Relaxed surfaces of Tl2C3N6 (R-3c)

Miller indices refer to the conventional cell with roughly a = 6.3 Å, c = 29.3 Å. A slab's termination, or an adsorbate's site, needn't be the most stable one. Unless it was free, the lattice is the bulk crystal's, which may come from another functional.

A (01-12) slab (12 C, 24 N and 8 Tl atoms), relaxed in r2SCAN:
44
Lattice="6.3647 0 0 0 10.4511 0 0 0 23.7184" pbc="T T F"
N 5.911 3.023 7.281
N 3.636 8.249 7.281
C 5.472 3.999 7.877
C 4.075 9.225 7.877
Tl 6.319 1.256 8.44
N 5.089 5.037 8.418
Tl 3.228 6.482 8.44
N 4.459 10.262 8.418
N 2.05 2.553 9.213
C 2.022 3.754 9.216
N 1.858 4.99 9.211
N 1.133 7.778 9.213
C 1.16 8.98 9.216
N 1.324 10.215 9.211
Tl 3.209 0.762 10.172
Tl 6.338 5.988 10.172
N 5.183 1.911 10.36
N 4.364 7.137 10.36
C 5.427 2.975 10.91
C 4.12 8.201 10.91
N 5.707 4.052 11.416
N 3.84 9.277 11.416
N 2.525 1.174 12.302
N 0.657 6.399 12.302
C 2.245 2.25 12.808
C 0.938 7.476 12.808
N 2.001 3.314 13.359
N 1.182 8.54 13.359
Tl 0.026 4.463 13.547
Tl 3.156 9.689 13.547
N 5.04 0.236 14.508
C 5.204 1.471 14.503
N 5.232 2.673 14.506
N 4.507 5.461 14.508
C 4.343 6.697 14.503
N 4.315 7.898 14.506
N 1.906 0.189 15.3
Tl 3.137 3.969 15.279
N 1.276 5.414 15.3
Tl 0.046 9.195 15.279
C 2.29 1.226 15.842
C 0.893 6.452 15.842
N 2.728 2.202 16.437
N 0.454 7.428 16.437

A (11-20) slab (24 C, 48 N and 16 Tl atoms), relaxed in r2SCAN:
88
Lattice="10.4511 0 0 -3.8761 10.3201 0 0 0 26.6045" pbc="T T F"
N 0.435 2.368 7.284
N 2.852 2.792 7.284
N 1.451 7.054 7.273
N -2.039 8.426 7.273
C 1.644 2.58 7.379
C 0.533 6.387 7.727
C -1.122 9.094 7.727
N -0.428 5.738 8.143
N -0.161 9.742 8.143
Tl 4.208 1.634 8.491
Tl -0.921 3.526 8.491
Tl -2.531 6.755 8.571
Tl 1.943 8.725 8.571
N 6.252 0.601 8.737
N 7.487 4.559 8.737
C 7.302 1.101 9.202
C 6.437 4.06 9.202
N 8.317 1.608 9.607
N 5.422 3.552 9.607
C 4.931 7.74 9.781
N 6.154 7.678 9.833
N 3.708 7.802 9.833
N 3.269 1.712 10.586
N 0.019 3.448 10.586
N -1.498 7.531 10.569
C -0.294 7.74 10.601
N 0.91 7.949 10.569
C 2.249 1.097 10.881
C 1.039 4.063 10.881
N 1.215 0.516 11.162
N 2.073 4.644 11.162
Tl 9.629 1.646 11.697
Tl 4.11 3.514 11.697
Tl 2.529 6.844 11.682
Tl -3.117 8.636 11.682
N 4.465 5.666 12.251
N 5.397 9.814 12.251
C 5.511 6.206 12.611
C 4.352 9.275 12.611
C 6.869 2.58 12.907
N 6.521 6.797 12.937
N 3.341 8.683 12.937
N 5.653 2.456 12.952
N 8.085 2.704 12.952
N 0.428 2.456 13.652
C 1.644 2.58 13.697
N 2.86 2.704 13.652
N 1.296 6.797 13.668
N -1.884 8.683 13.668
C 0.285 6.206 13.993
C -0.874 9.275 13.993
N -0.76 5.666 14.354
N 0.172 9.814 14.354
Tl 4.403 1.646 14.908
Tl -1.116 3.514 14.908
Tl 7.754 6.844 14.922
Tl 2.108 8.636 14.922
N 6.44 0.516 15.442
N 7.298 4.644 15.442
C 7.474 1.097 15.724
C 6.264 4.063 15.724
N 8.494 1.712 16.018
N 5.244 3.448 16.018
N 3.727 7.531 16.036
C 4.931 7.74 16.003
N 6.135 7.949 16.036
C -0.294 7.74 16.823
N 0.928 7.678 16.772
N -1.517 7.802 16.772
N 3.091 1.608 16.997
N 0.196 3.552 16.997
C 2.077 1.101 17.403
C 1.211 4.06 17.403
N 1.026 0.601 17.867
N 2.261 4.559 17.867
Tl 2.694 6.755 18.033
Tl 7.168 8.725 18.033
Tl 9.434 1.634 18.114
Tl 4.305 3.526 18.114
N 4.798 5.738 18.461
N 5.065 9.742 18.461
C 5.759 6.387 18.877
C 4.104 9.094 18.877
C 6.869 2.58 19.225
N 5.661 2.368 19.321
N 8.078 2.792 19.321
N 6.676 7.054 19.332
N 3.186 8.426 19.332

A (10-11) slab (12 C, 24 N and 8 Tl atoms), relaxed in r2SCAN:
44
Lattice="6.3647 0 0 -3.1823 9.9548 0 0 0 24.8731" pbc="T T F"
N -1.068 5.884 6.849
C -1.979 6.578 7.322
N 1.239 2.729 7.492
N 3.405 7.255 7.573
Tl -0.088 4.363 7.925
C 1.374 1.738 8.19
N 1.574 0.69 8.813
Tl 3.183 9.003 8.892
N 0.722 5.697 9.645
C 0.967 6.893 9.6
N 1.199 8.094 9.585
N 4.957 0.867 9.689
C 5.212 2.063 9.814
N -0.89 3.253 9.873
Tl -0.057 9.83 10.539
N -1.836 8.372 10.641
C -1.827 7.274 11.176
Tl -0.005 4.64 11.578
N -1.799 6.169 11.697
C 2.196 2.423 12.103
N 1.938 3.621 12.088
N 2.497 1.243 12.201
N 0.686 8.712 12.672
N 1.244 6.334 12.785
C 0.986 7.532 12.77
N 4.981 3.785 13.176
Tl 3.187 5.314 13.295
C 5.01 2.681 13.697
N 5.018 1.583 14.232
Tl 3.239 0.125 14.334
N 4.072 6.702 15.001
C -2.03 7.891 15.059
N 2.46 4.258 15.228
N -1.774 9.088 15.184
N 1.983 1.861 15.288
C 2.215 3.062 15.273
Tl -0.001 0.952 15.981
N 1.609 9.265 16.06
C 1.808 8.217 16.683
Tl 3.27 5.592 16.949
N -0.223 2.7 17.3
N 1.944 7.225 17.381
C 5.162 3.376 17.551
N 4.25 4.07 18.024

A (10-10) slab (36 C, 72 N and 24 Tl atoms), relaxed in r2SCAN:
132
Lattice="6.3647 0 0 0 29.3513 0 0 0 26.2407" pbc="T T F"
N 4.541 2.009 6.937
N 2.561 28.083 6.965
C 5.455 2.654 7.462
C 2.41 26.986 7.452
N 5.851 20.828 7.746
N 0.056 3.328 7.779
Tl 3.735 0.31 7.888
C 5.597 21.999 7.873
N 2.149 25.85 7.89
N 5.503 23.246 7.951
Tl 3.72 24.389 7.961
N 4.827 8.378 8.64
N 1.484 11.035 8.641
C 1.575 12.199 9.085
N 5.162 25.918 9.053
C 4.77 7.285 9.181
N 2.162 23.302 9.203
Tl 6.23 9.866 9.253
N 1.728 13.371 9.326
C 4.889 27.085 9.342
Tl 0.084 4.639 9.494
N 3.495 16.154 9.525
C 2.034 22.114 9.532
N 4.673 6.14 9.627
Tl 6.209 19.598 9.561
N 4.553 28.23 9.566
N 2.759 1.18 9.746
Tl 0.512 24.688 9.653
C 3.934 17.243 9.75
N 1.88 20.961 9.834
C 2.437 2.353 9.905
N 4.324 18.422 9.942
N 2.093 3.503 10.108
N 1.352 6.189 10.535
C 0.964 7.325 10.834
N 1.189 18.385 10.809
Tl 2.791 14.498 10.885
N 5.101 21.081 10.934
N 5.153 3.618 11.081
N 0.6 8.456 11.067
N 5.4 11.032 11.126
C 1.031 17.2 11.12
Tl 3.277 5.078 11.203
C 5.548 22.191 11.167
C 5.037 12.193 11.28
Tl 3.152 19.729 11.318
N 0.981 16.033 11.445
N 6.018 23.311 11.354
C 5.23 2.474 11.493
N 4.711 13.356 11.482
N 1.191 25.74 11.518
Tl 3.541 29.217 11.545
C 1.436 26.929 11.627
N 1.627 28.127 11.792
N 5.267 1.318 11.9
N 1.447 13.443 12.589
N 4.022 15.866 12.716
Tl 6.069 9.652 12.894
Tl 5.991 14.82 12.9
C 3.899 17.056 12.942
N 4.94 28.022 12.905
N 2.212 1.237 13.044
N 3.872 6.125 13.039
C 1.45 12.284 12.961
C 4.029 7.335 13.078
N 3.739 18.265 13.092
N 2.625 20.87 13.149
C 2.336 2.449 13.163
N 2.493 3.659 13.201
N 4.152 8.546 13.197
Tl 0.296 0.132 13.347
N 1.425 11.113 13.335
C 2.466 22.079 13.299
Tl 0.374 24.315 13.341
C 4.915 26.851 13.28
N 2.343 23.269 13.525
N 4.918 25.692 13.651
N 1.097 8.466 14.34
N 4.738 11.008 14.449
C 4.928 12.206 14.614
C 1.134 7.31 14.748
Tl 2.824 9.918 14.696
N 5.173 13.395 14.722
N 5.384 23.102 14.796
N 1.654 25.779 14.759
N 0.347 15.824 14.887
Tl 3.213 19.406 14.923
Tl 3.088 4.706 15.037
C 1.328 26.942 14.96
C 0.816 16.944 15.073
C 5.334 21.935 15.121
N 0.965 28.103 15.115
N 5.765 1.327 15.174
N 1.212 6.166 15.16
N 1.264 18.054 15.307
C 5.4 2.459 15.407
N 5.176 20.75 15.432
Tl 3.573 24.637 15.355
N 5.013 3.595 15.706
N 4.272 6.281 16.133
C 3.928 7.431 16.335
N 2.041 20.713 16.298
N 4.484 18.174 16.407
N 3.605 8.604 16.495
C 2.43 21.892 16.491
N 1.692 3.644 16.614
Tl 5.853 14.447 16.588
Tl 6.281 5.145 16.746
N 1.812 10.905 16.675
C 4.33 17.021 16.708
Tl 0.156 19.537 16.68
N 2.87 22.981 16.716
C 1.476 12.05 16.899
N 4.637 25.764 16.915
N 4.202 15.833 17.038
Tl 0.135 29.269 16.987
C 1.594 2.499 17.06
N 1.203 13.217 17.187
C 4.79 26.937 17.156
N 1.538 1.405 17.601
N 4.88 28.1 17.599
Tl 2.645 14.746 18.279
N 0.862 15.889 18.289
Tl 2.629 9.474 18.352
N 4.215 13.285 18.35
C 0.768 17.136 18.368
N 6.309 6.456 18.462
N 0.513 18.307 18.495
C 0.91 7.129 18.778
C 3.954 12.149 18.788
N 1.824 7.774 19.304
N 3.803 11.052 19.275
